Relaxed structures from a DFT study of gaseous C2F5CN; name: pentafluoropropionitrile

They can include metastable forms and fragments. An ion may have rearranged or come apart. Learned potentials proposed many of the starting structures.

The neutral form of the molecule with SMILES FC(F)(F)C(F)(F)C#N (3 C, 5 F and 1 N atoms, singlet), relaxed in ωB97X-D3(BJ):
9
pbc="F F F"
F 1.379 -1.563 -0.126
C 0.961 -0.303 -0.119
F 1.269 0.27 -1.28
F 1.565 0.356 0.868
C -0.58 -0.267 0.092
F -0.863 -0.864 1.263
F -1.163 -0.959 -0.902
C -1.094 1.125 0.101
N -1.475 2.205 0.102

The cation of the molecule with SMILES FC(F)(F)C(F)(F)C#N (3 C, 5 F and 1 N atoms, charge +1, doublet), relaxed in ωB97X-D3(BJ):
9
pbc="F F F"
F 1.521 -1.32 0.563
C 1.227 -0.11 0.298
F 1.648 0.353 -0.809
F 1.174 0.696 1.282
C -0.892 -0.419 -0.132
F -1.266 -0.913 0.993
F -0.786 -1.271 -1.087
C -1.232 0.933 -0.441
N -1.394 2.052 -0.667

The anion of the molecule with SMILES FC(F)(F)C(F)(F)C#N (3 C, 5 F and 1 N atoms, charge -1, doublet), relaxed in ωB97X-D3(BJ):
9
pbc="F F F"
F 1.326 -1.553 -0.065
C 0.924 -0.284 -0.196
F 1.386 0.105 -1.438
F 1.588 0.476 0.687
C -0.55 -0.119 -0.069
F -0.787 -1.036 1.662
F -1.252 -0.981 -0.844
C -1.089 1.166 0.066
N -1.546 2.227 0.196

The neutral form of the molecule with SMILES N#C[C](F)C(F)(F)F (3 C, 4 F and 1 N atoms, doublet), relaxed in ωB97X-D3(BJ):
8
pbc="F F F"
N 2.503 -1.076 -0.289
C 1.581 -0.392 -0.134
C 0.466 0.419 0.052
F 0.629 1.713 0.252
C -0.96 -0.058 0.034
F -0.998 -1.375 -0.17
F -1.651 0.551 -0.939
F -1.57 0.217 1.194

The cation of the molecule with SMILES N#C[C](F)C(F)(F)F (3 C, 4 F and 1 N atoms, charge +1, singlet), relaxed in ωB97X-D3(BJ):
8
pbc="F F F"
N 2.253 -1.24 0.805
C 1.484 -0.453 0.448
C 0.499 0.446 0.011
F 0.799 1.639 -0.177
C -0.99 -0.004 -0.235
F -0.942 -1.009 -1.082
F -1.663 1.008 -0.713
F -1.441 -0.385 0.943

The anion of the molecule with SMILES N#C[C](F)C(F)(F)F (3 C, 4 F and 1 N atoms, charge -1, singlet), relaxed in ωB97X-D3(BJ):
8
pbc="F F F"
N 2.36 -1.178 0.575
C 1.505 -0.455 0.25
C 0.532 0.441 -0.217
F 0.619 1.719 0.385
C -0.856 -0.008 -0.24
F -0.97 -1.252 -0.762
F -1.674 0.809 -0.973
F -1.517 -0.076 0.983

The neutral form of the molecule with SMILES N#C[C](F)F (2 C, 2 F and 1 N atoms, doublet), relaxed in ωB97X-D3(BJ):
5
pbc="F F F"
N 2.038 0.001 -0.013
C 0.88 0 0.001
C -0.512 -0.002 0.141
F -1.204 1.097 -0.052
F -1.203 -1.096 -0.077

The cation of the molecule with SMILES N#C[C](F)F (2 C, 2 F and 1 N atoms, charge +1, singlet), relaxed in ωB97X-D3(BJ):
5
pbc="F F F"
N 2.027 0.018 0.038
C 0.874 0.008 0.019
C -0.538 -0.005 -0.01
F -1.189 1.043 -0.153
F -1.175 -1.064 0.105

The anion of the molecule with SMILES N#C[C](F)F (2 C, 2 F and 1 N atoms, charge -1, singlet), relaxed in ωB97X-D3(BJ):
5
pbc="F F F"
N 1.997 0.037 -0.176
C 0.853 0.017 0.013
C -0.539 -0.001 0.484
F -1.177 1.087 -0.183
F -1.133 -1.139 -0.138

The neutral form of the molecule with SMILES N#CC(F)(F)[C](F)F (3 C, 4 F and 1 N atoms, doublet), relaxed in ωB97X-D3(BJ):
8
pbc="F F F"
N 2.137 -0.934 -0.669
C 1.293 -0.252 -0.299
C 0.141 0.565 0.167
F 0.021 1.651 -0.62
F 0.362 0.958 1.436
C -1.171 -0.213 0.122
F -1.221 -1.234 0.953
F -1.562 -0.542 -1.092

The cation of the molecule with SMILES N#CC(F)(F)[C](F)F (3 C, 4 F and 1 N atoms, charge +1, singlet), relaxed in ωB97X-D3(BJ):
8
pbc="F F F"
N -1.706 1.785 0.041
C -1.195 0.76 0.119
C -0.395 -0.477 0.17
F -0.772 -1.374 -0.724
F -0.317 -0.993 1.385
C 1.07 -0.032 -0.223
F 1.862 0.384 0.63
F 1.454 -0.054 -1.398

The anion of the molecule with SMILES N#CC(F)(F)[C](F)F (3 C, 4 F and 1 N atoms, charge -1, singlet), relaxed in ωB97X-D3(BJ):
8
pbc="F F F"
N 1.926 -1.16 -0.75
C 1.171 -0.393 -0.348
C 0.13 0.556 0.169
F 0.174 1.66 -0.639
F 0.549 0.953 1.41
C -1.302 0.027 0.247
F -1.135 -1.182 0.988
F -1.513 -0.461 -1.077
